Relaxed point defects in BaGe2O5 (Cmce)

Each is one defect in a periodic cell, named by the atoms that it adds and removes. Nearby atoms may have rearranged, and its site needn't be the most stable one. Unless it was free, the lattice is the bulk crystal's, which may come from another functional.

One interstitial N atom (Ba12Ge24NO60, charge -3), loosely relaxed in r2SCAN:
97
Lattice="-8.319 -4.937 0 8.319 -4.937 0 0 0 14.3577" pbc="T T T"
O -5.038 -4.902 0.012
Ba -0.018 -8.35 1.22
Ba -2.915 -3.431 1.164
Ba 2.697 -3.376 1.165
N 1.186 -1.054 1.305
O -1.46 -5.948 1.41
O 1.368 -5.889 1.438
O 4.037 -5.884 1.402
O -1.483 -1.024 1.36
O -0.109 -3.4 1.486
O 5.556 -3.387 1.539
O 2.682 -8.158 1.613
O -4.062 -6.18 1.596
Ge -5.609 -5.115 1.763
Ge -0.077 -5.056 2.102
Ge 5.487 -5.073 2.082
Ge 0.019 -1.734 2.595
Ge -2.791 -6.756 2.742
Ge 2.725 -6.697 2.708
O -2.712 -5.041 3.497
O 2.75 -5.02 3.496
O -0.076 -0.062 3.468
O -5.528 -5.064 3.626
O -1.373 -7.438 3.708
O 4.161 -7.4 3.691
O -1.362 -2.458 3.668
O 1.357 -2.515 3.7
O 1.378 -7.399 3.78
O 5.512 -5.021 3.833
O -0.014 -5.025 3.853
O 4.233 -2.552 3.862
Ge -2.759 -1.728 4.627
Ge 2.761 -1.687 4.55
Ge -0.019 -6.654 4.693
Ge -2.782 -4.988 5.225
Ge 2.756 -4.974 5.241
Ge -0.027 -0.038 5.194
O -2.766 -3.283 5.825
O -0.026 -8.231 5.868
O -1.365 -5.855 5.943
O -4.236 -5.786 5.909
O 1.323 -5.826 5.948
O 4.18 -5.848 5.922
O 2.74 -3.283 5.853
O -1.443 -0.903 5.911
O 1.426 -0.868 5.863
Ba -5.558 -3.354 6.013
Ba 0.008 -3.318 6.009
Ba 5.511 -3.342 6.087
Ba 5.519 -6.558 8.305
Ba 0.01 -6.578 8.368
Ba -5.558 -6.548 8.364
O -1.428 -8.999 8.515
O -4.245 -4.123 8.519
O 1.331 -4.069 8.478
O 4.189 -4.058 8.499
O -1.36 -4.047 8.48
O 1.432 -9.015 8.593
O -2.767 -6.615 8.582
O 2.726 -6.616 8.582
O -0.012 -1.657 8.574
Ge -2.78 -4.913 9.192
Ge 2.763 -4.925 9.185
Ge -0.02 -9.857 9.25
Ge -0.001 -3.249 9.729
Ge -2.764 -8.162 9.773
Ge 2.771 -8.199 9.864
O 4.256 -7.341 10.529
O 0.002 -4.883 10.567
O 5.552 -4.859 10.587
O -1.359 -7.416 10.717
O -1.356 -2.457 10.7
O 1.393 -2.502 10.653
O 4.167 -2.487 10.717
O 1.385 -7.382 10.779
O -5.546 -4.82 10.813
O -2.717 -4.856 10.923
O 2.78 -4.876 10.932
O -0.038 -9.811 10.987
Ge 2.752 -3.196 11.71
Ge -2.769 -3.131 11.658
Ge -0.007 -8.124 11.784
Ge -0.049 -4.859 12.316
Ge 5.541 -4.812 12.334
Ge -5.532 -4.8 12.635
O -4.066 -3.665 12.789
O 2.71 -1.727 12.813
O -0.059 -6.538 12.922
O 5.588 -6.497 12.868
O -1.395 -8.853 13.036
O 1.23 -8.848 13.045
O -1.444 -3.978 13
O 1.395 -4.025 12.983
O 4.092 -4.001 13.016
Ba 2.743 -6.492 13.311
Ba -0.013 -1.591 13.262
Ba -2.882 -6.471 13.363

One interstitial N atom (Ba12Ge24NO60, charge -1), loosely relaxed in r2SCAN:
97
Lattice="-8.319 -4.937 0 8.319 -4.937 0 0 0 14.3577" pbc="T T T"
Ba -0.001 -8.247 1.144
Ba -2.782 -3.317 1.142
Ba 2.78 -3.316 1.141
O -1.443 -5.782 1.231
O 1.441 -5.783 1.232
O -4.127 -5.831 1.291
O 4.125 -5.829 1.289
O -1.368 -0.909 1.26
O 1.366 -0.907 1.259
O -2.797 -8.211 1.371
O 2.795 -8.211 1.37
O -0.001 -3.261 1.353
Ge -0.001 -4.974 1.934
Ge -5.557 -4.967 1.99
Ge 5.555 -4.967 1.99
Ge -2.801 -6.611 2.539
Ge 2.8 -6.611 2.538
Ge -0.001 -1.739 2.524
O -0.001 -0.086 3.272
O -1.373 -7.319 3.406
O 1.376 -7.319 3.411
O -2.806 -4.955 3.355
O 2.806 -4.954 3.354
O 4.161 -7.355 3.545
O -1.391 -2.445 3.532
O 1.394 -2.446 3.525
O -4.157 -7.356 3.552
O -5.571 -4.974 3.735
O 5.572 -4.973 3.735
O 0 -4.942 3.679
Ge -0.001 -6.61 4.458
Ge -2.774 -1.707 4.548
Ge 2.772 -1.707 4.547
Ge -0.003 -0.123 5.015
Ge -2.814 -4.963 5.102
Ge 2.81 -4.963 5.101
N -0.011 -8.241 5.435
O -2.801 -3.27 5.712
O 2.798 -3.271 5.711
O -4.222 -5.83 5.817
O -1.368 -5.803 5.757
O 1.364 -5.802 5.757
O 4.218 -5.831 5.814
O -1.413 -0.969 5.789
O 1.409 -0.97 5.785
Ba -0.002 -3.375 6
Ba -2.659 -8.248 6.076
Ba 2.653 -8.249 6.068
O 0.021 -8.17 6.797
Ba -5.541 -6.559 8.297
Ba 5.539 -6.561 8.296
Ba 0 -6.486 8.522
O -4.198 -4.048 8.543
O -1.352 -4.032 8.548
O 1.352 -4.03 8.549
O 4.198 -4.049 8.541
O 6.825 -4.112 8.646
O -0.001 -1.666 8.634
O -2.776 -6.611 8.653
O 2.776 -6.611 8.654
O -6.824 -4.115 8.65
Ge -0.001 -9.841 9.245
Ge -2.78 -4.905 9.232
Ge 2.78 -4.905 9.232
Ge -2.777 -8.206 9.829
Ge 2.777 -8.206 9.83
Ge 0 -3.214 9.811
O 0.001 -4.857 10.649
O -5.493 -4.917 10.657
O 5.495 -4.917 10.654
O -1.397 -7.449 10.828
O 1.397 -7.449 10.829
O -4.156 -2.508 10.795
O -1.391 -2.484 10.791
O 1.39 -2.483 10.793
O 4.155 -2.508 10.792
O -0.001 -9.843 10.996
O -2.748 -4.895 10.977
O 2.749 -4.895 10.977
Ge 0 -8.187 11.796
Ge -2.768 -3.234 11.778
Ge 2.768 -3.234 11.777
Ge -5.538 -4.902 12.39
Ge 0 -4.886 12.385
Ge 5.539 -4.902 12.389
O 0 -6.596 12.954
O -2.776 -1.673 12.96
O 2.777 -1.673 12.961
O -1.346 -8.978 13.063
O 1.346 -8.978 13.063
O -4.108 -4.037 13.059
O -1.43 -4.023 13.052
O 1.43 -4.025 13.053
O 4.109 -4.037 13.057
Ba -2.772 -6.549 13.207
Ba 2.772 -6.549 13.207
Ba 0 -1.609 13.212

One interstitial N atom (Ba12Ge24NO60, charge +1, atomic moments summing to 1.5 μB), loosely relaxed in r2SCAN:
97
Lattice="-8.319 -4.937 0 8.319 -4.937 0 0 0 14.3577" pbc="T T T"
Ba -0.123 -8.142 0.749
N -3.786 -6.101 1.019
O -4.76 -5.338 1.11
Ba -2.849 -3.364 1.176
Ba 2.767 -3.246 1.169
O 1.459 -5.757 1.333
O 4.114 -5.789 1.305
O -1.331 -5.865 1.365
O -1.374 -0.953 1.388
O -2.674 -8.276 1.462
O 2.577 -8.103 1.511
O -7.155 -5.593 1.505
O 0.001 -3.25 1.462
Ge 5.551 -5.006 2.063
Ge 0.038 -4.949 2.056
Ge 2.807 -6.555 2.529
Ge -2.623 -6.738 2.636
Ge -0.02 -1.69 2.602
Ge -6.482 -4.352 2.705
O -2.693 -5.044 3.368
O 2.789 -4.97 3.42
O -4.13 -7.375 3.508
O 4.201 -7.333 3.516
O -8.181 -4.919 3.547
O -1.305 -7.467 3.646
O 1.431 -7.508 3.575
O 1.426 -2.388 3.571
O -1.316 -2.424 3.668
O 0.089 -5.046 3.797
O 5.61 -4.992 3.808
O -5.379 -4.937 3.897
Ge 0.024 -6.686 4.631
Ge -2.767 -1.726 4.585
Ge 2.835 -1.722 4.558
Ge -2.753 -5.019 5.117
Ge 2.808 -5.014 5.162
Ge 0.026 -0.071 5.327
O -2.767 -3.318 5.708
O 2.808 -3.305 5.719
O 0.05 -8.223 5.835
O -4.139 -5.916 5.837
O -1.317 -5.861 5.834
O 1.397 -5.918 5.828
O 4.227 -5.882 5.845
O -1.417 -0.928 5.907
O 1.47 -0.943 5.906
Ba 0.027 -3.362 6.027
Ba 5.562 -3.356 6.065
Ba -5.478 -3.353 6.158
Ba -5.521 -6.592 8.333
Ba 0.031 -6.582 8.328
Ba -2.742 -1.645 8.337
O -1.399 -9.022 8.466
O -6.86 -4.079 8.489
O -4.172 -4.073 8.485
O -1.314 -4.069 8.475
O 1.375 -4.079 8.486
O 4.222 -4.076 8.476
O -2.748 -6.637 8.569
O 2.808 -6.636 8.586
O 0.028 -1.706 8.578
Ge -8.291 -4.941 9.161
Ge -2.739 -4.933 9.153
Ge 2.799 -4.935 9.182
Ge -2.752 -8.222 9.718
Ge -5.507 -3.271 9.761
Ge 0.026 -3.267 9.754
O 5.57 -4.934 10.537
O -5.512 -4.923 10.571
O 0.024 -4.922 10.561
O -1.346 -7.476 10.68
O 1.421 -7.454 10.715
O -4.132 -2.518 10.74
O -1.356 -2.526 10.745
O 1.41 -2.529 10.74
O 4.185 -2.542 10.721
O -8.287 -4.939 10.903
O -2.745 -4.905 10.892
O 2.797 -4.925 10.926
Ge 0.041 -8.207 11.661
Ge -2.75 -3.255 11.726
Ge 2.789 -3.262 11.728
Ge -5.523 -4.917 12.316
Ge 0.027 -4.896 12.303
Ge 5.542 -4.935 12.277
O 0.026 -6.619 12.849
O -1.338 -9.005 12.93
Ba -2.73 -6.576 12.911
O -2.755 -1.685 12.898
O 2.787 -1.686 12.896
O 1.357 -8.986 12.962
O -1.409 -4.058 12.995
O 4.138 -4.055 12.984
O -4.092 -4.05 12.986
O 1.449 -4.048 13.005
Ba 2.8 -6.548 13.176
Ba 0.006 -1.638 13.192

One interstitial N atom (Ba12Ge24NO60, charge +3), loosely relaxed in r2SCAN:
97
Lattice="-8.319 -4.937 0 8.319 -4.937 0 0 0 14.3577" pbc="T T T"
N 4.996 -4.911 0
Ba 0.119 -8.134 0.739
O 4.283 -5.625 0.797
Ba -2.777 -3.149 1.211
O -1.419 -5.776 1.333
O -4.116 -5.743 1.325
O 1.424 -5.845 1.398
Ba 2.848 -3.337 1.428
O 2.726 -8.142 1.457
O 0.017 -3.229 1.526
O 1.365 -0.831 1.456
O -2.632 -8.104 1.551
O 7.098 -5.589 1.571
Ge -0.017 -4.955 2.065
Ge -5.517 -4.904 2.082
Ge -2.806 -6.504 2.542
Ge 2.555 -6.724 2.738
Ge -0.004 -1.635 2.693
Ge 6.488 -4.293 2.758
O 4.141 -7.293 3.446
O 2.682 -5.031 3.425
O -2.766 -4.909 3.412
O -1.441 -7.468 3.581
O -4.185 -7.26 3.58
O 8.167 -4.867 3.587
O -1.426 -2.357 3.64
O 1.264 -7.467 3.709
O 1.336 -2.365 3.687
O -0.07 -5.026 3.802
O -5.587 -4.904 3.824
O 5.349 -4.887 3.907
Ge -5.554 -6.577 4.618
Ge 5.459 -6.598 4.569
Ge -0.06 -6.638 4.68
Ge 2.721 -4.959 5.179
Ge -2.839 -4.949 5.155
Ge 8.263 -4.942 5.367
O 2.739 -3.253 5.738
O -2.86 -3.244 5.716
O -1.432 -5.855 5.835
O 4.11 -5.879 5.85
O -0.092 -8.162 5.881
O -4.251 -5.807 5.869
O 1.286 -5.813 5.873
O 6.818 -5.814 5.923
O 1.398 -0.86 5.916
Ba -0.06 -3.316 6.011
Ba 2.724 -8.239 6.1
Ba 5.44 -3.286 6.166
Ba 5.448 -6.57 8.201
Ba -5.59 -6.555 8.271
O -1.495 -8.977 8.443
Ba -0.053 -6.538 8.356
O 1.403 -8.995 8.453
O -4.244 -4.051 8.497
O -1.425 -4.001 8.531
O 1.292 -4.045 8.49
O 4.116 -3.978 8.517
O -0.085 -1.693 8.489
O -2.853 -6.611 8.65
O 2.746 -6.603 8.627
Ge 8.268 -4.913 9.002
Ge -2.831 -4.906 9.212
Ge 2.726 -4.897 9.187
Ge 2.773 -8.214 9.75
Ge -0.051 -3.219 9.688
Ge 5.467 -3.256 9.796
O 5.36 -4.969 10.457
O -5.58 -4.948 10.544
O -0.057 -4.832 10.564
O -1.414 -7.498 10.721
O 1.346 -7.487 10.68
O 1.279 -2.393 10.654
O 8.179 -4.989 10.783
O -4.172 -2.593 10.783
O -1.427 -2.389 10.788
O 2.696 -4.828 10.941
O 4.15 -2.562 10.92
O -2.755 -4.944 10.954
Ge 6.496 -5.558 11.61
Ge 2.567 -3.136 11.631
Ge 0.007 -8.216 11.674
Ge -2.795 -3.348 11.823
Ge -5.51 -4.951 12.287
Ge -0.009 -4.903 12.302
O 0.022 -6.628 12.84
O 7.104 -4.262 12.793
O -2.619 -1.75 12.818
O 1.372 -9.023 12.912
Ba 2.853 -6.522 12.94
O 2.732 -1.712 12.909
O -4.109 -4.109 13.041
O -1.411 -4.083 13.034
O 1.431 -4.013 12.968
Ba -2.773 -6.703 13.156
O 4.26 -4.218 13.552
Ba 0.128 -1.729 13.631

One interstitial N atom (Ba12Ge24NO60, charge +5), loosely relaxed in r2SCAN:
97
Lattice="-8.319 -4.937 0 8.319 -4.937 0 0 0 14.3577" pbc="T T T"
N 4.478 -5.341 0.026
Ba 0.151 -8.13 0.719
Ba -2.765 -3.196 1.185
O -1.397 -5.768 1.32
O -4.101 -5.729 1.322
O 4.487 -5.446 1.264
O 2.755 -8.121 1.442
O 1.474 -5.814 1.368
O -6.946 -5.742 1.441
O -2.603 -8.097 1.512
O 7.092 -5.577 1.536
O 0.02 -3.218 1.507
Ba 2.809 -3.244 1.452
Ge 0.015 -4.944 2.029
Ge -5.51 -4.882 2.063
Ge -2.785 -6.504 2.52
Ge 2.56 -6.721 2.731
Ge 6.49 -4.289 2.742
Ge -0.008 -1.62 2.658
O 2.674 -5.022 3.422
O -2.74 -4.911 3.405
O 4.136 -7.293 3.462
O -1.449 -7.468 3.565
O -4.174 -7.245 3.573
O 8.16 -4.859 3.556
O -1.425 -2.343 3.618
O 1.24 -7.462 3.659
O 1.343 -2.34 3.658
O -0.066 -5.02 3.776
O -5.561 -4.891 3.81
O 5.352 -4.885 3.892
Ge -5.555 -6.561 4.623
Ge 5.46 -6.594 4.577
Ge -0.061 -6.64 4.67
Ge 2.717 -4.95 5.181
Ge -2.839 -4.945 5.155
Ge 8.258 -4.933 5.341
O -2.857 -3.24 5.706
O 2.734 -3.241 5.723
O -1.426 -5.851 5.812
O 4.109 -5.867 5.84
O 1.28 -5.814 5.85
O -0.093 -8.159 5.86
O -4.25 -5.803 5.858
O 6.817 -5.813 5.897
O 1.393 -0.855 5.884
Ba -0.063 -3.317 6.019
Ba 2.711 -8.236 6.093
Ba 5.448 -3.293 6.163
Ba 5.435 -6.579 8.179
Ba 2.697 -1.632 8.235
Ba -0.079 -6.557 8.319
O 1.38 -9.022 8.448
O 6.799 -4.058 8.446
O -4.266 -4.073 8.478
O 1.26 -4.059 8.479
O -1.446 -4.017 8.536
O 4.09 -3.991 8.505
O -0.117 -1.711 8.481
O -2.882 -6.633 8.645
O 2.72 -6.627 8.613
Ge 8.242 -4.936 8.998
Ge 2.699 -4.916 9.148
Ge -2.856 -4.928 9.194
Ge -5.574 -3.315 9.706
Ge -0.077 -3.23 9.665
Ge 5.437 -3.28 9.777
O -5.571 -4.981 10.528
O 5.323 -4.995 10.451
O -0.074 -4.842 10.567
O -1.445 -7.525 10.719
O 1.315 -7.536 10.665
O 1.233 -2.399 10.659
O 8.141 -5.011 10.783
O -4.19 -2.628 10.756
O -1.464 -2.401 10.801
O -2.749 -4.968 10.942
O 2.66 -4.835 10.908
O 4.138 -2.602 10.937
Ge 6.471 -5.575 11.595
Ge 2.532 -3.141 11.61
Ge -0.038 -8.248 11.677
Ge -2.818 -3.375 11.819
Ge -5.535 -4.986 12.276
Ge -0.022 -4.916 12.313
O -0.007 -6.646 12.827
Ba 2.754 -6.624 12.812
O 7.044 -4.285 12.801
O -2.633 -1.764 12.828
O 1.343 -9.059 12.89
O 2.723 -1.742 12.905
O -4.131 -4.132 13.018
O -1.43 -4.096 13.032
O 1.446 -4.048 12.963
Ba -2.777 -6.691 13.177
Ba 0.127 -1.722 13.623
O 4.407 -4.271 13.781

One interstitial N atom (Ba12Ge24NO60, charge -2, atomic moments summing to 0.8 μB), loosely relaxed in r2SCAN:
97
Lattice="-8.319 -4.937 0 8.319 -4.937 0 0 0 14.3577" pbc="T T T"
O -5.606 -5.108 0.035
Ba 2.762 -3.274 1.141
Ba 0.03 -8.3 1.18
Ba -2.798 -3.345 1.206
O -1.391 -5.877 1.403
O 1.439 -5.825 1.399
O 4.094 -5.804 1.395
O -1.425 -0.938 1.389
O -2.752 -8.222 1.508
O -3.963 -5.903 1.519
O -0.044 -3.322 1.496
N 1.256 -0.942 1.458
O 2.809 -8.106 1.572
Ge -5.539 -4.99 1.913
Ge 0.004 -5 2.09
Ge 5.523 -4.973 2.089
Ge -2.746 -6.64 2.701
Ge 2.781 -6.619 2.678
Ge -0.009 -1.709 2.651
O -2.68 -4.966 3.512
O 2.781 -4.953 3.477
O -0.05 -0.031 3.484
O -4.111 -7.395 3.731
O -1.366 -7.381 3.684
O 1.4 -7.352 3.695
O 4.181 -7.34 3.684
O -5.485 -4.978 3.731
O -1.377 -2.433 3.674
O 1.365 -2.45 3.707
O 0.031 -4.975 3.839
O 5.545 -4.963 3.838
Ge -2.759 -1.676 4.648
Ge 2.783 -1.656 4.584
Ge 0.01 -6.621 4.655
Ge -2.761 -4.955 5.241
Ge 2.777 -4.946 5.221
Ge -0.005 -0.02 5.217
O 0.003 -8.196 5.835
O -2.765 -3.251 5.838
O 2.772 -3.249 5.821
O -4.2 -5.797 5.913
O -1.33 -5.821 5.928
O 1.356 -5.815 5.92
O 4.2 -5.814 5.914
O -1.428 -0.883 5.919
O 1.441 -0.855 5.888
Ba -5.545 -3.329 6.026
Ba 0.016 -3.303 6.042
Ba 5.535 -3.312 6.057
Ba -0.006 -6.606 8.352
Ba 5.506 -6.603 8.353
Ba 2.748 -1.634 8.373
O -1.379 -4.088 8.505
O 1.314 -4.104 8.476
O 4.178 -4.103 8.473
O 6.87 -4.084 8.504
O 2.752 -6.663 8.591
O -2.782 -6.641 8.585
O -6.9 -4.124 8.554
O -4.24 -4.118 8.566
O -0.047 -1.707 8.581
Ge -2.791 -4.955 9.229
Ge 2.747 -4.956 9.163
Ge 8.286 -4.954 9.216
Ge -0.047 -3.286 9.753
Ge 5.526 -3.287 9.752
Ge 2.741 -8.23 9.853
O -0.04 -4.929 10.576
O 5.516 -4.931 10.574
O -1.432 -7.457 10.741
O 1.314 -7.419 10.697
O 1.348 -2.551 10.675
O 4.127 -2.554 10.672
O -4.163 -2.488 10.723
O -1.418 -2.53 10.743
O -5.581 -4.873 10.771
O 2.74 -4.94 10.911
O -2.768 -4.927 10.967
O 8.241 -4.922 10.951
Ge -0.045 -8.165 11.733
Ge 2.737 -3.27 11.682
Ge -2.805 -3.237 11.752
Ge -0.053 -4.897 12.323
Ge 5.523 -4.902 12.322
Ge -5.595 -4.887 12.569
O 2.733 -1.799 12.762
O 1.205 -8.844 12.944
O -0.083 -6.583 12.909
O -2.77 -1.652 12.915
O -1.409 -8.952 13.024
O 1.39 -4.07 12.989
O 4.083 -4.067 12.988
O -1.444 -4.014 13.033
O -4.069 -3.93 12.979
Ba -2.85 -6.542 13.286
Ba 2.743 -6.537 13.276
Ba -0.005 -1.609 13.256

One interstitial N atom (Ba12Ge24NO60, atomic moments summing to 0.8 μB), loosely relaxed in r2SCAN:
97
Lattice="-8.319 -4.937 0 8.319 -4.937 0 0 0 14.3577" pbc="T T T"
Ba -0.001 -8.255 1.122
Ba -2.786 -3.336 1.125
Ba 2.783 -3.335 1.125
O -4.124 -5.851 1.31
O -1.436 -5.822 1.271
O 1.434 -5.823 1.273
O 4.122 -5.85 1.309
O -1.366 -0.924 1.264
O 1.363 -0.922 1.262
O 2.779 -8.223 1.399
O -0.002 -3.279 1.352
O 5.537 -3.286 1.399
Ge -0.001 -4.98 1.949
Ge -5.557 -4.987 1.994
Ge 5.554 -4.987 1.994
Ge -0.001 -1.749 2.505
Ge -2.788 -6.635 2.557
Ge 2.786 -6.634 2.556
O 0 -0.085 3.266
O -2.79 -4.977 3.368
O 2.789 -4.977 3.368
O -1.378 -7.345 3.493
O 1.378 -7.345 3.497
O -1.382 -2.443 3.54
O 1.385 -2.444 3.532
O -4.146 -7.38 3.575
O 4.147 -7.381 3.57
O -5.567 -4.99 3.741
O 5.567 -4.99 3.741
O -0.001 -4.922 3.695
Ge -0.002 -6.569 4.477
Ge -2.774 -1.724 4.541
Ge 2.77 -1.724 4.54
Ge -0.005 -0.208 4.994
Ge -2.787 -4.987 5.112
Ge 2.782 -4.987 5.111
N -0.006 -8.271 5.477
O -2.78 -3.289 5.714
O 2.776 -3.289 5.713
O -4.21 -5.841 5.82
O -1.35 -5.836 5.787
O 1.345 -5.835 5.788
O 4.205 -5.843 5.818
O -1.427 -0.959 5.795
O 1.42 -0.959 5.791
Ba -5.528 -3.333 6.04
Ba 5.525 -3.332 6.041
Ba -0.002 -3.375 6.056
O 0.013 -8.265 6.757
Ba -5.546 -6.531 8.34
Ba 5.547 -6.532 8.34
Ba 0 -6.463 8.549
O -4.198 -4.022 8.521
O -1.349 -4.014 8.541
O 1.35 -4.013 8.542
O 4.2 -4.023 8.519
O -1.473 -8.99 8.603
O 1.476 -8.993 8.606
O -2.775 -6.587 8.638
O 2.776 -6.587 8.639
O 0.001 -1.64 8.628
Ge 0.001 -9.813 9.232
Ge -2.784 -4.881 9.219
Ge 2.786 -4.881 9.219
Ge -2.773 -8.173 9.813
Ge 2.774 -8.173 9.814
Ge 0.001 -3.195 9.813
O -5.512 -4.892 10.627
O 5.515 -4.891 10.626
O 0.001 -4.842 10.642
O -1.393 -7.427 10.816
O 1.393 -7.427 10.815
O -4.154 -2.491 10.78
O -1.392 -2.47 10.786
O 1.392 -2.47 10.788
O 4.154 -2.491 10.777
O 0 -9.824 10.978
O -2.759 -4.88 10.963
O 2.761 -4.88 10.962
Ge 0 -8.172 11.789
Ge -2.771 -3.224 11.771
Ge 2.772 -3.224 11.771
Ge -5.542 -4.893 12.365
Ge 0 -4.878 12.38
Ge 5.543 -4.893 12.364
O -2.778 -1.66 12.945
O 2.779 -1.66 12.945
O -1.346 -8.969 13.049
O 1.346 -8.968 13.048
O 0 -6.587 12.95
O -4.114 -4.028 13.043
O -1.434 -4.021 13.047
O 1.434 -4.022 13.047
O 4.115 -4.027 13.041
Ba -2.774 -6.541 13.199
Ba 2.775 -6.541 13.199
Ba 0 -1.603 13.194

One interstitial N atom (Ba12Ge24NO60, charge +2, atomic moments summing to 0.8 μB), loosely relaxed in r2SCAN:
97
Lattice="-8.319 -4.937 0 8.319 -4.937 0 0 0 14.3577" pbc="T T T"
Ba -0.115 -8.156 0.735
N -3.915 -6.045 1.008
O -4.839 -5.316 1.041
Ba 2.717 -3.343 1.126
Ba -2.802 -3.261 1.159
O -1.429 -5.857 1.345
O 1.411 -5.777 1.325
O 4.125 -5.765 1.303
O -2.712 -8.217 1.45
O -1.34 -0.882 1.391
O 2.606 -8.11 1.519
O -7.081 -5.589 1.529
O -0.017 -3.253 1.458
Ge -0.013 -4.961 2.043
Ge 5.557 -4.962 2.065
Ge 2.821 -6.551 2.529
Ge -0.002 -1.689 2.613
Ge -2.592 -6.761 2.698
Ge -6.507 -4.301 2.759
O -4.17 -7.346 3.428
O -2.704 -5.051 3.357
O 2.769 -4.964 3.403
O 4.214 -7.319 3.504
O -8.179 -4.915 3.549
O -1.271 -7.491 3.649
O 1.44 -7.5 3.572
O -1.334 -2.408 3.637
O 1.416 -2.396 3.581
O 0.057 -5.055 3.779
O 5.598 -4.96 3.807
O -5.371 -4.928 3.895
Ge -2.766 -1.705 4.583
Ge 2.826 -1.712 4.558
Ge 0.032 -6.674 4.654
Ge -2.755 -5.006 5.116
Ge 2.815 -5.003 5.146
Ge 0.03 -0.065 5.337
O -2.762 -3.308 5.697
O 2.826 -3.297 5.699
O 0.063 -8.217 5.839
O -4.13 -5.93 5.816
O -1.32 -5.861 5.825
O 1.4 -5.904 5.813
O 4.227 -5.875 5.833
O -1.417 -0.925 5.896
O 1.476 -0.938 5.901
Ba 0.032 -3.358 6.044
Ba 5.567 -3.354 6.121
Ba -5.47 -3.346 6.188
Ba -5.516 -6.599 8.346
Ba 0.039 -6.587 8.348
Ba -2.734 -1.654 8.354
O -1.395 -9.03 8.471
O -6.853 -4.086 8.493
O -4.164 -4.077 8.493
O -1.308 -4.076 8.48
O 1.382 -4.084 8.49
O 4.229 -4.083 8.481
O -2.743 -6.645 8.573
O 2.817 -6.644 8.593
O 0.033 -1.715 8.58
Ge -8.284 -4.949 9.161
Ge -2.732 -4.941 9.157
Ge 2.805 -4.943 9.185
Ge -2.749 -8.233 9.723
Ge -5.502 -3.282 9.765
Ge 0.032 -3.276 9.757
O 5.573 -4.945 10.545
O -5.506 -4.936 10.572
O 0.029 -4.929 10.566
O -1.346 -7.482 10.687
O 1.427 -7.462 10.721
O 4.191 -2.551 10.729
O -4.133 -2.533 10.764
O -1.349 -2.534 10.756
O 1.412 -2.536 10.754
O -8.283 -4.946 10.902
O -2.74 -4.912 10.898
O 2.802 -4.932 10.929
Ge 0.045 -8.217 11.659
Ge -2.74 -3.268 11.734
Ge 2.796 -3.273 11.732
Ge -5.516 -4.928 12.313
Ge 0.031 -4.905 12.307
Ge 5.544 -4.948 12.286
O -1.335 -9.014 12.934
Ba -2.72 -6.59 12.88
O 0.027 -6.629 12.853
O -2.75 -1.697 12.915
O 2.799 -1.695 12.913
O 1.363 -8.999 12.966
O -4.085 -4.077 13.012
O -1.404 -4.069 13.007
O 1.454 -4.063 13.014
O 4.141 -4.065 12.995
Ba 2.801 -6.57 13.128
Ba 0.016 -1.641 13.134

One interstitial N atom (Ba12Ge24NO60, charge +4, atomic moments summing to 0.9 μB), loosely relaxed in r2SCAN:
97
Lattice="-8.319 -4.937 0 8.319 -4.937 0 0 0 14.3577" pbc="T T T"
N 4.98 -4.925 0.008
Ba 0.136 -8.133 0.743
O 4.37 -5.645 0.822
Ba -2.756 -3.224 1.225
O -4.113 -5.765 1.32
O -1.407 -5.8 1.324
O 1.457 -5.85 1.384
O 2.739 -8.152 1.452
O -2.631 -8.148 1.526
Ba 2.819 -3.312 1.459
O 0.023 -3.247 1.517
O 1.365 -0.84 1.45
O 7.081 -5.608 1.559
Ge 0 -4.975 2.051
Ge -5.516 -4.914 2.076
Ge -2.804 -6.529 2.538
Ge 2.557 -6.75 2.749
Ge -0.002 -1.656 2.684
Ge 6.496 -4.312 2.764
O 4.153 -7.304 3.432
O 2.682 -5.049 3.42
O -2.754 -4.932 3.404
O -1.444 -7.486 3.558
O -4.182 -7.277 3.573
O 8.171 -4.884 3.57
O -1.421 -2.37 3.632
O 1.251 -7.486 3.697
O 1.348 -2.381 3.67
O -0.063 -5.041 3.788
O -5.576 -4.915 3.818
O 5.344 -4.901 3.899
Ge 5.462 -6.61 4.571
Ge 2.766 -1.647 4.618
Ge -0.061 -6.649 4.679
Ge -2.84 -4.96 5.147
Ge 2.72 -4.968 5.177
Ge 8.259 -4.953 5.355
O -2.86 -3.255 5.706
O 2.738 -3.261 5.732
O -1.43 -5.866 5.823
O 4.108 -5.89 5.845
O -0.098 -8.175 5.869
O -4.25 -5.816 5.863
O 1.285 -5.824 5.865
O 6.815 -5.826 5.911
O 1.395 -0.873 5.901
Ba -0.063 -3.325 6.019
Ba 2.72 -8.249 6.106
Ba 5.442 -3.291 6.167
Ba 5.443 -6.563 8.199
Ba -5.599 -6.544 8.26
Ba -0.063 -6.528 8.351
O -1.504 -8.966 8.456
O 1.395 -8.983 8.464
O -4.25 -4.038 8.503
O -1.431 -3.99 8.545
O 1.285 -4.03 8.502
O 4.109 -3.966 8.52
O -0.098 -1.68 8.498
O 2.738 -6.594 8.635
O -2.86 -6.599 8.659
Ge 8.26 -4.902 9.01
Ge -2.841 -4.895 9.219
Ge 2.721 -4.887 9.187
Ge 2.766 -8.207 9.748
Ge -0.063 -3.205 9.689
Ge 5.462 -3.245 9.795
O 5.342 -4.953 10.469
O -5.574 -4.94 10.548
O -0.06 -4.813 10.58
O -1.423 -7.484 10.735
O 1.348 -7.475 10.695
O 1.249 -2.367 10.67
O 8.17 -4.971 10.795
O -4.181 -2.58 10.794
O -1.444 -2.369 10.808
O 2.683 -4.805 10.944
O 4.149 -2.55 10.929
O -2.75 -4.923 10.962
Ge 6.495 -5.544 11.602
Ge 2.555 -3.104 11.617
Ge -0.004 -8.199 11.681
Ge -2.805 -3.327 11.83
Ge -5.516 -4.941 12.29
Ge -0.001 -4.881 12.317
O 0.022 -6.609 12.849
O 7.083 -4.248 12.807
O -2.632 -1.707 12.84
O 1.366 -9.013 12.915
Ba 2.821 -6.541 12.906
O 2.737 -1.703 12.913
O -4.114 -4.091 13.046
O -1.409 -4.056 13.042
O 1.457 -4.008 12.982
Ba -2.758 -6.632 13.137
O 4.368 -4.213 13.548
Ba 0.136 -1.722 13.624
